Relaxed structures: Cmcm ZrSi2(010) on P4/nmm AgLaOS(001)

5 cells of ZrSi2(010) on 4 of AgLaOS(001), with [201] along [100]; the film is strained by −1.1% and −1.6% in the plane and +1.2% along its normal. The learned potential PET-MAD placed the film on the substrate, for up to three pairs of terminations. DFT then relaxed up to 6 Å on each side of the interface, with the rest of the substrate held and the rest of the film rigid, and the same atoms of each slab alone.

The interface (16 Ag, 16 La, 16 O, 16 S, 40 Si and 20 Zr atoms), relaxed in r2SCAN+rVV10:
124
Lattice="8.1043 0 0 0 8.1043 0 0 0 44.8" pbc="T T F"
Ag 0.002 4.048 6.54
Ag 4.054 4.048 6.54
Ag 0.002 8.1 6.54
Ag 4.054 8.1 6.54
S 4.042 2.021 7.744
S 8.094 2.021 7.744
S 4.042 6.073 7.744
S 8.094 6.073 7.744
La 2.024 0 9.393
La 6.076 0 9.393
La 2.024 4.052 9.393
La 6.076 4.052 9.393
O 2.026 2.026 10.609
O 6.078 2.026 10.609
O 4.051 4.051 10.583
O 8.103 4.051 10.583
O 2.026 6.078 10.609
O 6.078 6.078 10.609
O 4.051 8.103 10.583
O 8.103 8.103 10.583
La 0 2.026 11.839
La 4.052 2.026 11.839
La 0 6.078 11.839
La 4.052 6.078 11.839
S 2.026 0 13.374
S 6.078 0 13.374
S 2.026 4.052 13.374
S 6.078 4.052 13.374
Ag 0 0 15.112
Ag 4.052 0 15.112
Ag 2.026 2.026 15.112
Ag 6.078 2.026 15.112
Ag 0 4.052 15.112
Ag 4.052 4.052 15.112
Ag 2.026 6.078 15.112
Ag 6.078 6.078 15.112
S 0 2.026 16.85
S 4.052 2.026 16.85
S 0 6.078 16.85
S 4.052 6.078 16.85
La 2.026 0 18.385
La 6.078 0 18.385
La 2.026 4.052 18.385
La 6.078 4.052 18.385
O 0.021 0.013 19.601
O 2.014 2.047 19.602
O 6.091 2.006 19.602
O 8.084 4.041 19.601
O 4.044 4.079 19.648
O 2.052 6.087 19.648
O 6.052 6.071 19.648
O 4.061 8.078 19.649
La 4.054 2.027 20.809
La -0.001 6.079 20.808
La 0.001 2.028 20.915
La 4.052 6.078 20.866
S 2.27 0.78 22.765
S 5.839 3.292 22.758
S 1.252 4.293 22.759
S 6.861 7.878 22.759
Ag 3.534 4.086 23.711
Ag 6.064 5.566 23.715
Ag 2.047 6.609 23.714
Ag 4.579 8.088 23.709
Zr 2.443 1.156 25.441
Zr 5.67 2.917 25.439
Zr 0.886 4.449 25.433
Zr 7.228 7.727 25.433
Zr 4.057 6.088 25.849
Si 0.005 2.036 26.036
Si 4.886 0.477 26.252
Si 3.228 3.595 26.253
Si 6.557 5.297 26.257
Si 1.557 6.88 26.258
Si 0.78 0.441 27.694
Si 7.335 3.631 27.694
Si 4.058 2.036 27.797
Si 2.402 5.247 27.796
Si 5.712 6.93 27.796
Zr 6.493 1.25 28.618
Zr 1.621 2.823 28.618
Zr 4.886 4.458 28.621
Zr 0.005 6.088 28.626
Zr 3.229 7.719 28.621
Si 4.868 0.416 30.772
Si 2.436 1.226 30.77
Si 0.006 2.037 30.772
Si 5.677 2.846 30.77
Si 3.247 3.657 30.772
Si 0.815 4.467 30.77
Si 6.489 5.278 30.772
Si 4.056 6.088 30.77
Si 1.627 6.899 30.772
Si 7.298 7.709 30.77
Zr 0.815 0.416 32.924
Zr 4.056 2.037 32.924
Zr 7.298 3.658 32.924
Zr 2.435 5.279 32.924
Zr 5.677 6.9 32.924
Si 6.488 1.226 33.747
Si 1.625 2.847 33.747
Si 4.867 4.468 33.747
Si 0.004 6.088 33.747
Si 3.246 7.709 33.747
Si 2.438 1.226 35.303
Si 5.679 2.847 35.303
Si 0.817 4.468 35.303
Si 4.058 6.089 35.303
Si 7.3 7.71 35.303
Zr 4.868 0.414 36.075
Zr 0.005 2.035 36.075
Zr 3.247 3.656 36.075
Zr 6.488 5.277 36.075
Zr 1.626 6.898 36.075
Si 0.814 0.418 38.266
Si 6.489 1.221 38.265
Si 4.056 2.039 38.266
Si 1.627 2.841 38.265
Si 7.298 3.66 38.266
Si 4.869 4.462 38.265
Si 2.435 5.281 38.266
Si 0.006 6.083 38.265
Si 5.677 6.902 38.266
Si 3.248 7.704 38.265

The strained slab of Cmcm ZrSi2(010) alone (40 Si and 20 Zr atoms), relaxed in r2SCAN+rVV10:
60
Lattice="8.1043 0 0 0 8.1043 0 0 0 25.6" pbc="T T F"
Zr 2.438 1.231 6.469
Zr 5.679 2.85 6.472
Zr 0.817 4.468 6.471
Zr 4.059 6.088 6.469
Zr 7.3 7.711 6.467
Si 4.868 0.416 6.913
Si 0.005 2.037 6.941
Si 6.492 5.281 6.94
Si 1.628 6.902 6.901
Si 3.248 3.66 6.964
Si 0.821 0.412 8.561
Si 4.064 2.031 8.568
Si 7.3 3.659 8.569
Si 2.432 5.289 8.566
Si 5.677 6.905 8.563
Zr 6.493 1.227 9.466
Zr 1.629 2.849 9.465
Zr 4.867 4.47 9.465
Zr 0.004 6.091 9.467
Zr 3.249 7.712 9.468
Si 4.87 0.418 11.606
Si 2.437 1.228 11.604
Si 0.007 2.039 11.606
Si 5.679 2.848 11.604
Si 3.249 3.659 11.606
Si 0.816 4.469 11.604
Si 6.491 5.28 11.606
Si 4.058 6.09 11.604
Si 1.628 6.901 11.606
Si 7.3 7.711 11.604
Zr 0.816 0.418 13.758
Zr 4.058 2.039 13.758
Zr 7.3 3.66 13.758
Zr 2.437 5.281 13.758
Zr 5.679 6.902 13.758
Si 6.489 1.228 14.582
Si 1.627 2.849 14.582
Si 4.868 4.47 14.582
Si 0.006 6.091 14.582
Si 3.248 7.711 14.582
Si 2.439 1.228 16.137
Si 5.681 2.849 16.137
Si 0.818 4.47 16.137
Si 4.06 6.091 16.137
Si 7.302 7.712 16.137
Zr 4.869 0.416 16.909
Zr 0.007 2.037 16.909
Zr 3.248 3.658 16.909
Zr 6.49 5.279 16.909
Zr 1.627 6.899 16.909
Si 0.816 0.42 19.1
Si 6.491 1.223 19.1
Si 4.058 2.041 19.1
Si 1.629 2.844 19.1
Si 7.299 3.662 19.1
Si 4.87 4.464 19.1
Si 2.437 5.283 19.1
Si 0.008 6.085 19.1
Si 5.678 6.904 19.1
Si 3.249 7.706 19.1

The interface (16 Ag, 16 La, 16 O, 16 S, 40 Si and 20 Zr atoms), relaxed in r2SCAN+rVV10:
124
Lattice="8.1043 0 0 0 8.1043 0 0 0 46.08" pbc="T T F"
Ag 0.002 4.048 6.869
Ag 4.054 4.048 6.869
Ag 0.002 8.1 6.869
Ag 4.054 8.1 6.869
S 4.042 2.021 8.072
S 8.094 2.021 8.072
S 4.042 6.073 8.072
S 8.094 6.073 8.072
La 2.024 0 9.722
La 6.076 0 9.722
La 2.024 4.052 9.722
La 6.076 4.052 9.722
O 2.026 2.026 10.938
O 6.078 2.026 10.938
O 4.051 4.051 10.912
O 8.103 4.051 10.912
O 2.026 6.078 10.938
O 6.078 6.078 10.938
O 4.051 8.103 10.912
O 8.103 8.103 10.912
La 0 2.026 12.168
La 4.052 2.026 12.168
La 0 6.078 12.168
La 4.052 6.078 12.168
S 2.026 0 13.703
S 6.078 0 13.703
S 2.026 4.052 13.703
S 6.078 4.052 13.703
Ag 0 0 15.441
Ag 4.052 0 15.441
Ag 2.026 2.026 15.441
Ag 6.078 2.026 15.441
Ag 0 4.052 15.441
Ag 4.052 4.052 15.441
Ag 2.026 6.078 15.441
Ag 6.078 6.078 15.441
S 0 2.026 17.179
S 4.052 2.026 17.179
S 0 6.078 17.179
S 4.052 6.078 17.179
La 2.026 0 18.714
La 6.078 0 18.714
La 2.026 4.052 18.714
La 6.078 4.052 18.714
O 4.058 0.005 19.938
O 6.07 2.022 19.948
O 4.051 4.046 19.932
O 0.001 4.058 19.932
O 6.086 6.082 19.948
O 8.098 8.099 19.939
O 2.033 2.025 19.965
O 2.019 6.078 19.965
La 8.089 2.027 21.13
La 4.067 6.077 21.13
La 4.066 2.027 21.222
La 8.09 6.076 21.222
S 6.079 4.048 22.707
S 2.025 8.1 22.698
S 2.025 4.048 22.858
S 6.074 8.1 22.942
Ag 1.527 1.925 24.198
Ag 2.517 6.168 24.198
Ag 6.629 2.17 24.287
Ag 5.516 5.921 24.287
Si 2.019 8.097 25.81
Si 0.407 3.285 25.968
Si 3.63 4.801 25.967
Si 5.241 1.561 26.323
Si 6.901 6.526 26.325
Zr 7.727 0.845 26.832
Zr 6.071 4.043 26.786
Zr 4.415 7.241 26.832
Zr 2.825 2.416 26.88
Zr 1.212 5.671 26.88
Si 3.637 0.802 28.983
Si 1.21 1.611 28.97
Si 6.889 2.42 28.967
Si 4.458 3.242 28.968
Si 2.018 4.043 28.98
Si 7.683 4.844 28.968
Si 5.252 5.666 28.967
Si 2.827 6.475 28.97
Si 0.4 7.284 28.983
Si 6.071 8.095 28.974
Zr 5.26 1.611 31.138
Zr 0.398 3.232 31.138
Zr 3.639 4.853 31.138
Zr 6.881 6.474 31.138
Zr 2.018 8.095 31.138
Si 7.692 0.8 31.961
Si 2.829 2.421 31.961
Si 6.071 4.042 31.961
Si 1.208 5.663 31.961
Si 4.45 7.284 31.961
Si 3.642 0.801 33.504
Si 6.883 2.422 33.504
Si 2.021 4.043 33.504
Si 5.262 5.664 33.504
Si 0.4 7.285 33.504
Zr 1.209 1.612 34.328
Zr 4.451 3.233 34.328
Zr 7.693 4.854 34.328
Zr 2.83 6.474 34.328
Zr 6.072 8.095 34.328
Si 7.692 0.805 36.481
Si 5.261 1.613 36.479
Si 2.83 2.426 36.481
Si 0.399 3.233 36.479
Si 6.071 4.047 36.481
Si 3.641 4.854 36.479
Si 1.209 5.668 36.481
Si 6.882 6.475 36.479
Si 4.45 7.289 36.481
Si 2.02 8.096 36.479
Zr 3.637 0.803 38.602
Zr 6.879 2.424 38.602
Zr 2.016 4.045 38.602
Zr 5.258 5.666 38.602
Zr 0.395 7.287 38.602
Si 1.205 1.613 39.247
Si 4.447 3.234 39.247
Si 7.689 4.855 39.247
Si 2.826 6.476 39.247
Si 6.068 8.097 39.247

The strained slab of Cmcm ZrSi2(010) alone (40 Si and 20 Zr atoms), relaxed in r2SCAN+rVV10:
60
Lattice="8.1043 0 0 0 8.1043 0 0 0 26.88" pbc="T T F"
Si 5.252 1.604 6.961
Si 0.39 3.225 6.961
Si 3.631 4.846 6.961
Si 6.873 6.467 6.961
Si 2.01 8.088 6.961
Zr 7.684 0.794 7.556
Zr 2.821 2.415 7.556
Zr 6.063 4.035 7.556
Zr 1.2 5.656 7.556
Zr 4.442 7.277 7.556
Si 3.633 0.794 9.685
Si 1.201 1.604 9.683
Si 6.874 2.415 9.685
Si 4.443 3.224 9.683
Si 2.012 4.036 9.685
Si 7.685 4.845 9.683
Si 5.253 5.657 9.685
Si 2.822 6.466 9.683
Si 0.391 7.277 9.685
Si 6.064 8.087 9.683
Zr 5.255 1.603 11.845
Zr 0.393 3.224 11.845
Zr 3.634 4.844 11.845
Zr 6.876 6.465 11.845
Zr 2.014 8.086 11.845
Si 7.687 0.791 12.668
Si 2.824 2.412 12.668
Si 6.066 4.033 12.668
Si 1.203 5.654 12.668
Si 4.445 7.275 12.668
Si 3.637 0.793 14.211
Si 6.879 2.414 14.211
Si 2.016 4.034 14.211
Si 5.258 5.655 14.211
Si 0.395 7.276 14.211
Zr 1.205 1.603 15.035
Zr 4.446 3.224 15.035
Zr 7.688 4.845 15.035
Zr 2.825 6.466 15.035
Zr 6.067 8.086 15.035
Si 7.687 0.797 17.188
Si 5.257 1.604 17.186
Si 2.825 2.417 17.188
Si 0.394 3.225 17.186
Si 6.066 4.038 17.188
Si 3.636 4.846 17.186
Si 1.204 5.659 17.188
Si 6.878 6.466 17.186
Si 4.446 7.28 17.188
Si 2.015 8.087 17.186
Zr 3.632 0.794 19.309
Zr 6.874 2.415 19.309
Zr 2.011 4.036 19.309
Zr 5.253 5.657 19.309
Zr 0.39 7.278 19.309
Si 1.2 1.605 19.954
Si 4.442 3.225 19.954
Si 7.684 4.846 19.954
Si 2.821 6.467 19.954
Si 6.063 8.088 19.954

The interface (16 Ag, 16 La, 16 O, 16 S, 40 Si and 20 Zr atoms), relaxed in r2SCAN+rVV10:
124
Lattice="8.1043 0 0 0 8.1043 0 0 0 46.08" pbc="T T F"
Ag 0.002 4.048 7.034
Ag 4.054 4.048 7.034
Ag 0.002 8.1 7.034
Ag 4.054 8.1 7.034
S 4.042 2.021 8.238
S 8.094 2.021 8.238
S 4.042 6.073 8.238
S 8.094 6.073 8.238
La 2.024 0 9.887
La 6.076 0 9.887
La 2.024 4.052 9.887
La 6.076 4.052 9.887
O 2.026 2.026 11.103
O 6.078 2.026 11.103
O 4.051 4.051 11.077
O 8.103 4.051 11.077
O 2.026 6.078 11.103
O 6.078 6.078 11.103
O 4.051 8.103 11.077
O 8.103 8.103 11.077
La 0 2.026 12.333
La 4.052 2.026 12.333
La 0 6.078 12.333
La 4.052 6.078 12.333
S 2.026 0 13.868
S 6.078 0 13.868
S 2.026 4.052 13.868
S 6.078 4.052 13.868
Ag 0 0 15.606
Ag 4.052 0 15.606
Ag 2.026 2.026 15.606
Ag 6.078 2.026 15.606
Ag 0 4.052 15.606
Ag 4.052 4.052 15.606
Ag 2.026 6.078 15.606
Ag 6.078 6.078 15.606
S 0 2.026 17.344
S 4.052 2.026 17.344
S 0 6.078 17.344
S 4.052 6.078 17.344
La 2.026 0 18.879
La 6.078 0 18.879
La 2.026 4.052 18.879
La 6.078 4.052 18.879
O 0 0.007 20.097
O 4.053 0.006 20.086
O 2.028 2.039 20.135
O 6.08 2.031 20.103
O 0.001 4.059 20.093
O 4.052 4.059 20.11
O 2.026 6.086 20.107
O 6.077 6.079 20.137
La 4.069 2.028 21.337
La 8.099 2.036 21.34
La 0.005 6.083 21.343
La 4.039 6.09 21.339
S 2.062 0.044 22.883
S 6.05 0.055 22.895
S 6.122 3.987 22.955
S 1.98 4.218 22.972
Ag 2.111 2.095 24.337
Ag 6.016 6.11 24.345
Ag 6.138 1.978 24.461
Ag 2.014 6.253 24.464
Si 0.891 2.369 26.47
Si 6.32 3.344 26.498
Si 1.872 4.942 26.519
Si 7.304 5.944 26.456
Si 0.039 0.107 26.624
Si 3.267 1.703 26.635
Si 4.918 6.605 26.643
Si 2.57 7.334 26.633
Si 5.625 0.958 26.654
Si 4.099 4.152 26.769
Zr 0.039 4.156 28.496
Zr 1.673 0.894 28.757
Zr 4.89 2.527 28.847
Zr 6.521 7.416 28.757
Zr 3.301 5.78 28.85
Si 4.096 0.102 29.6
Si 7.361 1.75 29.559
Si 2.439 3.339 29.568
Si 5.749 4.971 29.569
Si 0.832 6.562 29.557
Si 0.043 0.104 31.11
Si 3.285 1.725 31.11
Si 6.526 3.346 31.11
Si 1.664 4.966 31.11
Si 4.905 6.587 31.11
Zr 5.715 0.914 31.934
Zr 0.852 2.535 31.934
Zr 4.094 4.156 31.934
Zr 7.336 5.777 31.934
Zr 2.473 7.398 31.934
Si 4.094 0.103 34.088
Si 1.662 0.913 34.086
Si 7.336 1.724 34.088
Si 4.903 2.534 34.086
Si 2.473 3.345 34.088
Si 0.041 4.155 34.086
Si 5.715 4.965 34.088
Si 3.282 5.775 34.086
Si 0.853 6.586 34.088
Si 6.524 7.396 34.086
Zr 0.04 0.105 36.211
Zr 3.282 1.726 36.211
Zr 6.524 3.347 36.211
Zr 1.661 4.968 36.211
Zr 4.903 6.589 36.211
Si 5.714 0.915 37.138
Si 0.851 2.536 37.138
Si 4.093 4.157 37.138
Si 7.335 5.777 37.138
Si 2.472 7.398 37.138
Si 1.657 0.917 38.832
Si 4.899 2.538 38.832
Si 0.036 4.158 38.832
Si 3.278 5.779 38.832
Si 6.52 7.4 38.832
Zr 4.089 0.106 39.186
Zr 7.33 1.727 39.186
Zr 2.468 3.348 39.186
Zr 5.709 4.969 39.186
Zr 0.847 6.59 39.186

The strained slab of Cmcm ZrSi2(010) alone (40 Si and 20 Zr atoms), relaxed in r2SCAN+rVV10:
60
Lattice="8.1043 0 0 0 8.1043 0 0 0 25.6" pbc="T T F"
Si 0.044 0.2 6.516
Si 5.716 1.01 6.472
Si 3.285 1.821 6.516
Si 0.854 2.631 6.472
Si 6.527 3.441 6.516
Si 4.096 4.252 6.472
Si 1.664 5.062 6.516
Si 7.337 5.872 6.472
Si 4.906 6.683 6.516
Si 2.475 7.493 6.472
Zr 1.665 1.01 8.734
Zr 4.906 2.631 8.734
Zr 0.044 4.252 8.734
Zr 3.285 5.872 8.734
Zr 6.527 7.493 8.734
Si 4.096 0.2 9.471
Si 7.338 1.821 9.471
Si 2.475 3.441 9.471
Si 5.717 5.062 9.471
Si 0.854 6.683 9.471
Si 0.044 0.199 11.021
Si 3.286 1.82 11.021
Si 6.528 3.441 11.021
Si 1.665 5.061 11.021
Si 4.907 6.682 11.021
Zr 5.717 1.009 11.845
Zr 0.854 2.63 11.845
Zr 4.096 4.251 11.845
Zr 7.337 5.872 11.845
Zr 2.475 7.492 11.845
Si 4.096 0.198 13.998
Si 1.663 1.008 13.997
Si 7.338 1.819 13.998
Si 4.905 2.628 13.997
Si 2.475 3.439 13.998
Si 0.042 4.249 13.997
Si 5.717 5.06 13.998
Si 3.284 5.87 13.997
Si 0.854 6.681 13.998
Si 6.526 7.491 13.997
Zr 0.042 0.2 16.121
Zr 3.284 1.821 16.121
Zr 6.526 3.442 16.121
Zr 1.663 5.063 16.121
Zr 4.905 6.684 16.121
Si 5.716 1.01 17.048
Si 0.853 2.631 17.048
Si 4.095 4.251 17.048
Si 7.337 5.872 17.048
Si 2.474 7.493 17.048
Si 1.659 1.011 18.743
Si 4.901 2.632 18.743
Si 0.038 4.253 18.743
Si 3.28 5.874 18.743
Si 6.521 7.495 18.743
Zr 4.09 0.201 19.096
Zr 7.332 1.822 19.096
Zr 2.469 3.443 19.096
Zr 5.711 5.064 19.096
Zr 0.849 6.684 19.096
